Relaxed surfaces of GeIn4STe3 (Pa-3)

Miller indices refer to the conventional cell with roughly a = 12.8 Å. A slab's termination, or an adsorbate's site, needn't be the most stable one. Unless it was free, the lattice is the bulk crystal's, which may come from another functional.

A (311) slab (24 Ge, 96 In, 24 S and 72 Te atoms), relaxed in r2SCAN+rVV10 with the first 120 atoms held:
216
Lattice="18.1703 0 0 9.0852 30.1321 0 0 0 29.1123" pbc="T T F"
In 13.628 3.418 11.529
In 22.631 20.144 11.519
S 5.99 9.151 11.693
Te 10.596 21.295 11.744
S 16.723 24.217 11.693
Te 12.745 24.772 11.662
Ge 19.995 14.247 11.849
Te 20.564 18.164 11.84
Te 18.686 28.312 11.796
Ge 11.803 29.313 11.849
In 11.656 12.545 11.89
Te 6.053 16.343 11.893
In 12.695 19.374 11.882
In 19.103 4.16 11.951
In 5.116 4.282 12.017
In 15.681 12.521 12.03
In 8.512 19.348 12.017
Te 9.967 8.774 12.101
Te 17.175 2.054 12.332
In 9.167 3.39 12.314
S 13.628 7.842 12.311
In 19.727 11.628 12.323
In 21.075 26.817 12.393
Ge 18.17 6.579 12.611
Ge 9.085 12.596 12.627
In 15.266 22.49 12.846
In 7.529 7.547 12.915
S 13.628 11.333 12.928
In 18.089 15.785 12.924
Te 10.081 17.121 12.906
Te 17.288 10.401 13.137
In 11.574 6.654 13.209
In 22.14 14.893 13.221
In 9.658 29.959 13.221
Te 3.032 2.832 13.345
In 15.599 6.63 13.348
In 8.152 15.015 13.287
Te 6.692 1.011 13.398
Ge 7.26 4.928 13.389
Ge 6.367 19.994 13.389
Te 17.655 20.995 13.442
In 23.646 29.933 13.357
S 3.095 10.024 13.545
S 19.618 25.09 13.545
Te 25.745 28.012 13.495
Te 23.595 24.535 13.577
In 13.628 15.757 13.71
In 13.709 29.163 13.72
Te 10.963 1.788 13.837
In 21.157 23.127 14.004
Te 15.506 26.968 13.987
In 19.808 8.036 14.144
Te 14.143 4.333 14.194
Te 16.021 14.276 14.247
Ge 13.628 18.344 14.167
S 9.085 23.781 14.162
In 18.17 29.787 14.198
Te 5.538 12.791 14.373
In 11.057 22.209 14.437
In 7.032 22.332 14.507
In 20.224 18.757 14.606
In 16.199 18.88 14.675
Te 21.717 28.299 14.739
Te 4.027 6.625 14.918
In 9.085 11.303 14.914
Ge 13.628 22.745 14.945
Te 11.235 26.813 14.865
In 16.532 2.921 14.969
S 18.17 17.308 14.95
Te 11.75 14.121 15.126
In 6.099 17.962 15.108
Te 7.207 9.169 15.275
In 13.546 11.926 15.392
In 13.628 25.332 15.402
Te 21.831 16.554 15.536
S 15.075 0.933 15.567
Te 19.681 13.077 15.618
S 7.638 15.999 15.567
Ge 10.91 6.029 15.723
Te 11.478 9.946 15.714
Te 9.6 20.094 15.67
Ge 20.888 21.095 15.723
In 2.571 4.328 15.764
Te 15.139 8.126 15.767
In 3.61 11.156 15.756
In 19.103 26.075 15.825
In 6.596 4.303 15.904
In 17.597 11.13 15.891
In 23.286 26.196 15.891
Te 0.882 0.556 15.975
In 10.641 3.41 16.197
Te 17.175 23.968 16.206
In 9.167 25.304 16.188
S 13.628 29.756 16.185
In 11.99 18.599 16.267
Ge 18.17 4.378 16.501
Ge 18.17 28.493 16.485
In 6.18 14.272 16.72
S 4.543 3.115 16.802
In 9.004 7.567 16.798
Te 19.166 8.903 16.78
In 25.699 29.462 16.789
Te 8.203 2.184 17.011
In 13.055 6.675 17.095
In 18.743 21.741 17.095
In 11.574 28.568 17.083
In 17.237 6.797 17.161
In 14.561 21.715 17.231
Te 21.202 24.746 17.219
In 15.599 28.544 17.222
Ge 15.452 11.777 17.263
Te 8.57 12.777 17.316
Te 24.862 22.926 17.272
Ge 25.431 26.843 17.263
S 12.18 1.806 17.419
S 10.532 16.872 17.419
Te 16.659 19.794 17.369
Te 14.51 16.318 17.451
In 4.543 7.539 17.584
In 22.795 20.945 17.594
Te 22.971 22.701 7.053
Ge 10.992 22.623 7.601
Te 18.555 6.737 7.742
Te 19.862 29.47 7.686
Te 15.19 24.47 7.822
In 21.022 21.045 8.257
In 6.473 20.911 8.608
Te 19.417 25.43 8.569
In 17.843 27.752 8.675
In 10.852 20.241 8.818
In 2.195 5.253 8.983
Te 8.337 18.847 9.049
In 4.512 8.866 9.139
S 22.72 19.364 9.086
In 13.118 23.174 9.163
Ge 15.239 28.19 9.19
In 17.379 23.7 9.309
Te 15.873 9.425 9.362
Ge 18.724 21.373 9.542
Te 5.355 2.655 9.643
S 1.282 3.034 9.635
S 12.262 18.321 9.616
In 9.436 23.543 9.576
In 22.629 24.248 9.603
Te 15.441 4.601 9.782
Te 19.993 10.24 9.844
Ge 22.346 26.885 9.965
In 14.645 7.167 10.118
In 10.677 16.203 10.059
In 10.801 0.247 10.23
S 8.934 1.949 10.262
In 18.257 8.074 10.283
S 9.016 25.956 10.343
In 3.046 1.454 10.545
Te 14.6 21.065 10.52
In 6.96 0.289 10.585
Te 6.874 22.727 10.702
Te 13.289 14.633 10.932
Te 11.191 4.961 11.013
Te 3.603 6.455 11.011
In 15.275 26.222 11.046
In 18.074 19.349 11.142
Te 20.793 22.394 11.105
Te 16.332 17.227 11.205
In 24.789 26.588 11.17
In 7.782 10.678 11.614
In 10.977 26.843 11.576
Ge 12.752 1.021 11.852
Ge 5.418 9.937 17.26
In 10.389 0.279 17.498
In 16.279 14.246 17.536
In 20.637 14.501 17.942
Te 10.924 23.862 17.907
Te 6.463 18.695 18.007
In 9.181 21.74 17.971
Te 14.567 4.502 18.101
Te 6.98 5.996 18.1
In 11.98 14.868 18.066
Te 13.967 26.456 18.18
Te 20.382 18.363 18.411
In 11.21 10.668 18.527
In 15.125 9.503 18.567
Te 12.655 20.024 18.592
In 18.084 2.883 18.83
S 18.24 15.133 18.769
S 9.236 9.008 18.85
In 7.369 10.711 18.882
In 3.525 3.79 18.995
Ge 4.909 14.205 19.148
In 16.578 24.886 19.054
Te 16.348 0.717 19.268
Te 2.729 6.357 19.33
S 16.889 7.923 19.478
Te 12.815 8.302 19.469
In 22.797 16.841 19.509
In 17.819 17.546 19.537
S 14.993 22.768 19.497
Ge 8.531 19.716 19.571
Te 2.297 1.532 19.751
In 9.876 17.389 19.803
Ge 12.017 12.899 19.922
In 14.138 17.915 19.95
In 13.658 2.091 19.973
S 22.706 21.725 20.027
In 15.975 5.704 20.13
Te 18.918 22.242 20.063
In 16.404 20.848 20.295
In 9.413 13.337 20.437
Te 7.839 15.659 20.543
In 20.783 20.178 20.504
In 6.233 20.044 20.855
Te 12.066 16.619 21.29
Te 17.785 4.22 21.37
Te 7.394 11.619 21.426
Ge 16.263 18.467 21.512
Te 22.454 18.388 22.059

A (210) slab (16 Ge, 64 In, 16 S and 48 Te atoms), relaxed in r2SCAN+rVV10 with the first 52 atoms held:
144
Lattice="12.8484 0 0 0 28.7298 0 0 0 25.845" pbc="T T F"
Te 10.624 2.276 10.872
Te 8.648 16.641 10.872
In 7.026 2.289 10.976
In 12.246 16.654 10.976
Te 5.608 11.055 11.276
Te 9.377 12.641 11.298
Te 0.816 25.42 11.276
Te 9.896 27.006 11.298
S 1.023 0.458 11.549
S 5.401 14.823 11.549
In 2.807 10.599 11.667
In 3.617 24.964 11.667
Ge 1.29 5.169 11.781
Ge 5.134 19.534 11.781
In 9.231 9.874 12.03
In 10.041 24.239 12.03
In 3.506 0.372 12.063
In 2.918 14.737 12.063
Te 12.033 9.288 12.16
Te 7.24 23.653 12.16
Ge 1.29 12.634 12.345
Ge 5.134 26.999 12.345
Te 9.377 6.011 12.403
Te 9.896 20.376 12.403
In 12.131 6.513 12.929
In 5.707 7.852 12.916
In 7.142 20.878 12.929
In 0.717 22.217 12.916
Te 2.952 8.354 13.442
Te 3.472 22.719 13.442
Ge 7.714 1.731 13.5
Ge 11.558 16.096 13.5
Te 5.608 5.077 13.685
Te 0.816 19.442 13.685
In 2.807 4.491 13.815
In 9.93 13.992 13.782
In 3.617 18.856 13.815
In 9.343 28.357 13.782
Ge 7.714 9.196 14.064
Ge 11.558 23.561 14.064
In 9.231 3.766 14.178
In 10.041 18.131 14.178
S 7.448 13.907 14.296
S 11.825 28.272 14.296
Te 2.952 1.724 14.547
Te 3.472 16.089 14.547
Te 12.033 3.309 14.569
Te 7.24 17.674 14.569
In 0.602 12.075 14.869
In 5.822 26.44 14.869
Te 4.2 12.089 14.973
Te 2.224 26.454 14.973
Ge 7.517 13.31 7.35
Ge 11.755 27.674 7.35
Te 3.388 5.085 7.611
Te 3.036 19.45 7.611
Te 0.432 2.314 7.893
Te 5.992 16.679 7.893
In 0.578 5.163 7.986
Ge 11.138 6.437 7.961
In 5.846 19.527 7.986
Ge 8.135 20.802 7.961
In 3.208 2.182 8.403
In 9.152 11.38 8.369
In 3.216 16.547 8.403
In 10.121 25.745 8.369
S 11.715 10.935 8.505
Te 2.888 13.757 8.478
S 7.557 25.299 8.505
Te 3.536 28.122 8.478
Te 7.262 0.447 8.813
In 10.126 0.388 8.849
In 9.146 14.753 8.849
Te 12.01 14.812 8.813
Te 2.62 9.063 9.109
Te 3.804 23.428 9.109
Te 8.422 8.764 9.271
In 5.628 13.438 9.34
Te 10.85 23.129 9.271
In 0.796 27.803 9.34
S 7.506 4.153 9.406
In 11.849 8.561 9.39
S 11.766 18.518 9.406
In 7.423 22.926 9.39
In 5.54 8.966 9.502
In 0.884 23.331 9.502
In 9.813 4.863 9.747
In 9.459 19.228 9.747
In 3.057 6.407 10.209
In 3.367 20.772 10.209
In 12.202 12.533 10.471
In 7.07 26.898 10.471
S 5.535 6.768 10.613
S 0.889 21.133 10.613
In 0.524 2.788 10.803
In 5.9 17.153 10.803
Te 4.206 2.879 10.95
Te 2.219 17.244 10.95
Te 10.63 11.486 14.895
Te 8.643 25.851 14.895
In 6.948 11.577 15.042
In 12.324 25.941 15.042
S 11.959 7.597 15.232
S 7.314 21.962 15.232
In 5.778 1.832 15.374
In 0.646 16.196 15.374
In 9.481 7.958 15.636
In 9.791 22.323 15.636
In 3.389 9.501 16.098
In 3.035 23.866 16.098
In 11.964 5.399 16.343
In 7.308 19.764 16.343
S 1.082 10.212 16.439
S 5.342 24.577 16.439
In 12.052 0.927 16.505
In 5.425 5.804 16.455
In 7.22 15.292 16.505
In 0.999 20.168 16.455
Te 1.998 5.601 16.575
Te 4.426 19.966 16.575
Te 9.044 5.302 16.736
Te 10.229 19.667 16.736
Te 0.838 13.918 17.032
In 3.702 13.977 16.996
In 2.722 28.342 16.996
Te 5.586 28.283 17.032
S 5.291 3.43 17.34
S 1.133 17.795 17.34
Te 9.313 0.607 17.367
In 9.632 12.183 17.442
Te 9.96 14.972 17.367
In 9.641 26.548 17.442
In 2.728 2.985 17.476
In 3.697 17.349 17.476
Ge 4.714 7.928 17.884
In 7.002 9.202 17.859
Ge 1.71 22.293 17.884
In 12.27 23.567 17.859
Te 6.856 12.05 17.952
Te 12.417 26.415 17.952
Te 9.813 9.28 18.234
Te 9.46 23.644 18.234
Ge 1.093 1.055 18.495
Ge 5.331 15.42 18.495

A (211) slab (16 Ge, 64 In, 16 S and 48 Te atoms), relaxed in r2SCAN+rVV10 with the first 66 atoms held:
144
Lattice="18.1703 0 0 0 22.254 0 0 0 27.7249" pbc="T T F"
In 0.933 13.084 11.527
In 2.053 5.666 11.6
In 16.199 5.8 11.647
In 5.116 13.215 11.571
Te 17.288 19.437 11.608
Ge 0 15.581 11.755
In 7.529 16.588 11.887
Te 16.021 1.191 12.027
In 9.167 12.389 12.018
S 3.095 19.136 12.075
S 0 4.3 12.191
In 6.099 4.971 12.233
Ge 2.718 8.163 12.293
Te 17.175 11.077 12.269
In 11.574 15.759 12.331
Te 9.6 7.169 12.415
Te 5.538 22.005 12.41
In 15.599 15.759 12.472
Ge 7.26 14.091 12.809
Te 11.75 1.191 12.919
Te 3.66 3.659 12.899
S 7.638 3.118 13.027
In 1.638 17.283 13.011
Te 3.032 12.019 13.131
In 9.085 20.633 13.201
In 11.99 5.8 13.263
In 0.573 9.039 13.532
Te 6.692 10.235 13.5
Te 1.511 0.249 13.585
In 13.546 21.331 13.564
In 14.561 9.036 13.67
Te 14.143 13.645 13.706
Te 10.963 11.077 13.797
Te 7.207 18.595 13.928
Te 4.027 16.027 14.019
Te 16.659 7.169 14.14
In 3.61 20.636 14.055
In 4.624 8.341 14.161
Te 11.478 19.437 14.225
In 17.597 20.633 14.193
In 6.18 1.618 14.462
In 9.085 9.039 14.524
Te 15.139 17.653 14.594
S 10.532 4.3 14.698
In 16.532 12.389 14.714
Te 14.51 3.759 14.826
Te 6.421 6.227 14.806
Ge 10.91 15.581 14.916
Te 8.57 0.249 15.31
Te 12.632 7.667 15.315
In 2.571 13.913 15.253
In 6.596 13.913 15.394
Ge 15.452 21.509 15.432
In 12.071 2.447 15.492
S 0 3.118 15.534
Te 0.996 18.595 15.456
S 15.075 10.536 15.65
Te 2.149 6.227 15.698
In 9.004 17.283 15.707
In 10.641 13.084 15.838
Ge 0 14.091 15.969
In 1.972 1.618 16.078
In 16.117 1.752 16.125
Te 0.882 10.235 16.116
In 13.055 16.457 16.154
In 17.237 16.588 16.198
Te 0.374 14.881 6.943
In 4.589 17.214 7.902
Te 15.92 17.907 8.062
Te 10.775 7.515 8.26
In 2.204 13.672 8.432
Te 1.865 18.674 8.354
Te 13.657 0.643 8.742
In 14.688 15.797 9.149
Te 6.105 2.746 9.156
Te 15.428 13.2 9.25
In 0.108 16.656 9.201
Ge 1.926 0.748 9.304
S 1.315 11.584 9.445
Te 5.383 11.215 9.505
In 8.733 6.067 9.58
Te 10.394 3.74 9.819
Ge 6.118 6.545 10.012
Te 3.633 15.206 10.201
S 6.109 17.944 10.241
In 7.802 19.662 10.168
S 8.958 10.605 10.251
Te 11.096 13.791 10.399
In 15.396 21.232 10.365
In 11.729 21.675 10.406
In 1.65 20.559 10.474
In 10.852 8.948 10.567
In 3.088 10.185 10.623
In 4.069 1.585 10.709
Ge 12.794 5.129 10.706
In 8.231 2.137 10.813
Ge 9.113 21.828 10.826
In 6.967 9.045 10.864
Te 9.898 17.637 10.87
In 0.454 2.006 11.101
In 13.654 2.615 11.126
In 13.53 12.498 11.146
S 13.659 16.746 11.226
S 13.44 20.073 11.37
Ge 12.81 10.108 11.942
Ge 5.36 19.564 15.783
S 4.73 9.599 16.355
S 4.511 12.926 16.499
In 4.516 4.803 16.599
In 17.716 5.412 16.624
In 4.64 17.174 16.579
In 9.94 5.281 16.912
Ge 9.057 7.844 16.899
Te 8.272 12.035 16.855
In 11.203 20.627 16.861
Ge 5.377 2.289 17.019
In 14.101 5.833 17.016
In 15.082 19.487 17.102
In 7.318 20.724 17.157
In 6.441 7.997 17.319
In 16.52 9.113 17.251
Te 7.075 15.881 17.326
In 2.775 8.44 17.36
S 12.061 11.728 17.484
Te 14.537 14.466 17.524
S 9.213 19.067 17.474
In 10.368 10.01 17.557
Ge 12.052 0.873 17.713
Te 7.776 3.678 17.906
In 9.437 1.351 18.145
Te 12.787 18.457 18.22
S 16.856 18.088 18.28
Ge 16.245 6.67 18.421
In 18.063 13.016 18.524
Te 2.742 16.472 18.475
Te 12.065 4.672 18.569
In 3.482 13.875 18.576
Te 4.513 6.775 18.983
In 15.967 16 19.293
Te 16.306 10.998 19.371
Te 7.395 22.157 19.465
Te 2.25 11.765 19.663
In 13.581 12.458 19.823
Te 17.797 14.791 20.782

A (211) slab (24 Ge, 96 In, 24 S and 72 Te atoms), relaxed in r2SCAN+rVV10 with the first 66 atoms held:
216
Lattice="18.1703 0 0 0 22.254 0 0 0 32.9703" pbc="T T F"
Te 16.659 7.169 14.14
In 4.624 8.341 14.161
Te 11.478 19.437 14.225
In 17.597 20.633 14.193
In 6.18 1.618 14.462
In 9.085 9.039 14.524
Te 15.139 17.653 14.594
S 10.532 4.3 14.698
In 16.532 12.389 14.714
Te 14.51 3.759 14.826
Te 6.421 6.227 14.806
Ge 10.91 15.581 14.916
Te 8.57 0.249 15.31
Te 12.632 7.667 15.315
In 2.571 13.913 15.253
In 6.596 13.913 15.394
Ge 15.452 21.509 15.432
In 12.071 2.447 15.492
S 0 3.118 15.534
Te 0.996 18.595 15.456
S 15.075 10.536 15.65
Te 2.149 6.227 15.698
In 9.004 17.283 15.707
In 10.641 13.084 15.838
Ge 0 14.091 15.969
In 1.972 1.618 16.078
In 16.117 1.752 16.125
Te 0.882 10.235 16.116
In 13.055 16.457 16.154
In 17.237 16.588 16.198
Ge 4.543 2.235 16.485
In 4.543 4.862 16.485
S 4.543 9.354 16.485
S 4.543 12.9 16.485
In 4.543 17.392 16.485
Ge 4.543 20.019 16.485
In 10.018 5.666 16.772
In 14.201 5.797 16.816
In 11.138 20.502 16.845
Te 8.203 12.019 16.854
In 7.114 20.636 16.892
Ge 9.085 8.163 17.001
In 16.614 9.17 17.132
In 0.082 4.971 17.264
S 12.18 11.718 17.321
Te 6.936 16.027 17.272
S 9.085 19.136 17.437
Ge 11.803 0.745 17.539
Te 8.089 3.659 17.514
In 15.184 19.807 17.478
In 2.489 8.341 17.576
In 6.514 8.341 17.718
Te 14.623 14.587 17.655
Te 0.515 22.005 17.661
Ge 16.346 6.673 18.054
Te 12.745 18.495 18.144
Te 2.665 16.027 18.164
In 10.723 9.865 18.256
S 16.723 17.954 18.272
Te 12.117 4.601 18.376
In 0 13.215 18.446
In 2.905 20.636 18.508
Te 15.777 2.817 18.745
In 9.658 1.621 18.777
In 4.461 13.913 18.809
Te 10.596 15.085 18.83
Te 0.466 14.776 6.805
In 4.773 17.181 7.833
Te 15.852 17.849 7.905
Te 2.021 18.699 8.249
Te 10.889 7.482 8.303
In 2.208 13.665 8.475
Te 13.753 0.717 8.824
In 0.128 16.747 8.825
Ge 1.91 0.734 9.23
Te 6.195 2.73 9.183
In 14.736 15.771 9.174
Te 15.483 13.171 9.263
In 8.79 6.07 9.539
Te 5.324 11.103 9.461
S 1.243 11.599 9.459
Te 10.372 3.708 9.832
Ge 6.178 6.573 9.873
Te 3.746 15.2 10.121
S 8.975 10.533 10.204
S 6.098 18.033 10.223
In 8.003 19.531 10.18
Te 11.189 13.784 10.381
In 1.746 20.564 10.383
In 11.788 21.637 10.403
Te 9.871 17.354 10.451
In 4.068 1.552 10.587
Ge 12.823 5.13 10.637
In 10.883 8.902 10.622
In 2.992 10.189 10.633
In 15.457 21.496 10.583
Ge 9.165 21.772 10.796
In 8.278 2.071 10.879
In 6.972 9.014 10.855
In 0.499 1.993 11.082
In 13.687 2.639 11.141
In 13.601 12.516 11.198
S 13.695 16.748 11.211
S 0.061 4.523 11.3
Ge 0.004 15.764 11.404
S 13.544 20.149 11.445
In 0.679 13.144 11.52
In 5.148 13.135 11.475
Te 17.353 19.607 11.457
In 15.695 5.395 11.813
In 7.49 16.531 11.766
Ge 12.861 10.105 11.948
In 9.196 12.389 11.871
S 3.099 19.121 12.047
In 6.222 4.995 12.05
In 2.07 5.639 12.138
Te 16.076 1.414 12.298
Te 17.074 11.02 12.277
In 11.547 15.856 12.298
Ge 2.674 8.2 12.359
Te 5.578 22.035 12.377
Te 9.602 7.141 12.503
In 15.714 15.836 12.488
Te 3.762 3.573 12.805
Ge 7.265 14.034 12.77
Te 11.791 1.212 12.885
In 1.637 17.278 12.949
Te 2.943 12.058 13.03
S 7.675 3.154 13.077
In 12.038 5.707 13.198
In 9.114 20.682 13.222
Te 6.679 10.255 13.489
In 0.517 9.06 13.562
Te 1.541 0.235 13.653
In 14.54 9.019 13.724
Te 11.003 11.054 13.724
Te 14.216 13.748 13.709
In 13.487 21.339 13.694
Te 7.258 18.551 13.862
Te 4.026 16.005 14
In 3.716 20.6 13.986
In 5.369 1.654 18.984
Te 5.059 6.249 18.97
Te 1.827 3.703 19.108
Te 16.253 11.2 19.246
In 12.715 13.235 19.246
In 13.769 0.915 19.277
Te 13.04 8.506 19.261
Te 7.545 22.019 19.317
In 8.568 13.194 19.408
Te 2.407 11.999 19.481
In 18.141 1.572 19.748
In 15.217 16.547 19.773
Te 6.142 10.196 19.94
S 1.41 19.1 19.893
In 7.448 4.976 20.021
Te 15.465 21.042 20.085
Ge 1.82 8.22 20.2
Te 5.323 18.681 20.166
In 11.542 6.418 20.482
Te 17.654 15.113 20.467
Te 3.507 0.219 20.593
Ge 6.412 14.054 20.611
In 15.708 6.398 20.672
Te 10.181 11.234 20.693
Te 11.179 20.84 20.672
In 7.016 16.615 20.832
S 5.986 3.133 20.923
In 2.863 17.259 20.92
Ge 14.395 12.149 21.023
In 18.059 9.865 21.099
In 1.595 5.723 21.204
In 11.561 16.859 21.157
In 8.406 9.11 21.45
S 13.711 2.105 21.525
Te 9.903 2.647 21.513
In 3.937 9.119 21.495
Ge 9.082 6.49 21.566
S 9.024 17.731 21.67
S 13.56 5.506 21.759
In 13.654 9.738 21.772
In 13.569 19.615 21.829
In 8.586 20.261 21.889
In 2.113 13.24 22.115
In 0.807 20.183 22.091
Ge 18.091 0.482 22.174
In 6.093 12.065 22.337
In 16.373 13.352 22.348
Ge 14.433 17.124 22.333
In 11.799 0.758 22.387
In 5.017 20.702 22.384
Te 17.384 4.9 22.519
In 15.467 0.617 22.567
In 7.339 1.69 22.588
Te 16.067 8.47 22.589
S 2.987 4.221 22.747
In 1.082 2.723 22.79
Te 5.339 7.054 22.849
S 0.111 11.721 22.766
Ge 2.907 15.681 23.097
Te 16.884 18.546 23.139
In 0.296 16.184 23.431
S 7.842 10.655 23.512
Te 3.761 11.151 23.51
Te 11.773 9.083 23.707
Ge 7.175 21.52 23.74
In 12.52 6.483 23.796
Te 2.89 19.524 23.787
In 8.957 5.507 24.145
Te 13.502 21.537 24.147
In 6.877 8.589 24.495
Te 7.064 3.555 24.721
Te 16.366 14.772 24.667
Te 11.404 4.405 25.065
In 4.312 5.073 25.137
Te 8.619 7.478 26.165

A (201) slab (16 Ge, 64 In, 16 S and 48 Te atoms), relaxed in r2SCAN+rVV10 with the first 56 atoms held:
144
Lattice="12.8484 0 0 0 28.7298 0 0 0 25.7142" pbc="T T F"
In 12.131 11.485 10.776
Te 7.24 18 10.874
Te 4.2 20.934 10.946
Ge 11.558 16.096 10.966
In 0.602 21.037 10.959
S 1.023 1.373 11.085
Te 7.24 4.1 11.106
In 3.506 0.859 11.17
Te 9.377 12.011 11.278
Te 10.624 20.702 11.41
In 7.026 20.774 11.485
In 5.822 7.956 11.601
Te 2.224 8.028 11.676
Te 3.472 16.719 11.808
In 9.343 27.87 11.915
Te 5.608 24.63 11.979
S 11.825 27.357 12.001
In 12.246 7.693 12.126
Te 8.648 7.796 12.14
Ge 1.29 12.634 12.12
Te 5.608 10.73 12.212
In 0.717 17.244 12.31
In 2.807 24.239 12.436
In 9.93 14.583 12.454
In 0.717 3.405 12.572
Te 3.472 4.122 12.692
Ge 11.558 5.169 12.685
In 2.807 10.599 12.798
S 7.448 14.823 12.916
S 1.023 19.653 13.043
In 9.231 23.877 13.161
Ge 5.134 0.577 13.274
Te 9.896 1.624 13.267
In 7.142 2.341 13.387
In 9.231 10.237 13.523
In 3.506 19.893 13.505
In 7.142 17.231 13.649
Te 12.033 23.746 13.747
Ge 7.714 21.842 13.839
Te 2.224 26.68 13.819
In 5.822 26.783 13.832
In 2.918 6.605 14.043
S 5.401 7.119 13.958
Te 12.033 9.846 13.979
Te 9.896 17.757 14.151
Te 8.648 26.448 14.283
In 12.246 26.52 14.358
In 0.602 13.701 14.474
Te 4.2 13.774 14.549
Te 2.952 22.465 14.681
In 9.93 4.887 14.788
Te 0.816 1.646 14.852
S 7.448 4.373 14.874
In 7.026 13.439 14.999
Te 10.624 13.542 15.013
Ge 5.134 18.38 14.993
S 7.241 3.255 7.193
Ge 4.867 17.733 7.207
S 1.369 6.805 7.508
Te 9.849 19.395 7.512
Ge 7.566 10.146 7.758
S 5.291 24.477 7.899
Te 12.457 27.018 7.945
Te 11.886 12.258 7.971
Te 2.195 15.181 7.952
In 6.945 19.282 8.004
Te 8.818 15.135 8.144
In 8.994 12.354 8.178
In 7.152 5.462 8.269
Te 9.809 6.331 8.257
Te 10.962 2.462 8.365
In 3.09 8.335 8.515
Te 2.929 11.019 8.483
In 6.087 15.725 8.515
Te 3.807 2.377 8.633
In 10.246 28.421 8.564
In 0.9 2.569 8.916
In 12.509 14.814 8.895
Te 0.788 19.083 8.998
In 3.165 24.341 8.995
S 7.112 21.662 9.11
In 9.569 21.778 9.098
In 7.127 1.928 9.222
Ge 5.193 6.935 9.254
In 5.669 11.306 9.308
Te 0.876 5.454 9.426
In 3.484 18.375 9.407
Te 3.307 27.342 9.414
In 9.229 8.929 9.535
In 5.893 26.251 9.53
Ge 7.867 28.116 9.687
In 3.716 4.907 9.988
S 11.797 9.055 10.041
S 5.364 13.797 9.979
In 10.119 18.15 10.14
Te 9.47 24.503 10.203
In 12.151 25.49 10.292
In 10.12 4.571 10.484
In 2.905 14.19 10.51
Ge 1.153 23.606 10.518
Te 1.056 16.474 15.115
In 5.732 23.034 15.27
In 3.615 1.216 15.374
Ge 7.596 10.884 15.449
In 9.303 20.252 15.432
In 5.751 8.998 15.648
Te 3.045 9.933 15.738
S 11.826 20.479 15.826
In 3.9 16.258 15.93
In 10.009 0.769 16.046
S 5.369 25.471 15.964
Ge 1.305 6.226 16.229
In 12.271 8.177 16.402
In 2.84 25.76 16.424
Te 9.649 7.159 16.496
In 9.93 16.058 16.527
In 12.128 22.873 16.463
Ge 11.916 27.818 16.729
In 6.811 3.015 16.821
In 3.136 12.659 16.843
S 0.681 12.774 16.841
Te 7.376 0.381 16.927
In 0.575 3.64 16.974
In 9.591 10.138 16.978
Te 7.218 15.38 16.982
Te 10.522 3.398 17.134
In 6.109 19.661 17.055
Te 4.147 3.43 17.414
In 3.665 6.306 17.359
In 12.531 18.627 17.413
Te 9.698 23.668 17.656
Te 3.457 28.293 17.706
In 0.879 0.818 17.807
In 2.635 22.071 17.79
In 0.526 15.155 17.905
Ge 1.152 24.26 17.864
Te 5.993 7.463 18.01
Te 2.364 19.347 17.969
Te 8.638 19.375 18.028
S 11.712 9.942 18.069
Te 5.482 22.228 18.054
In 11.611 25.584 18.097
Te 3.425 14.998 18.5
Ge 11.294 16.67 18.751
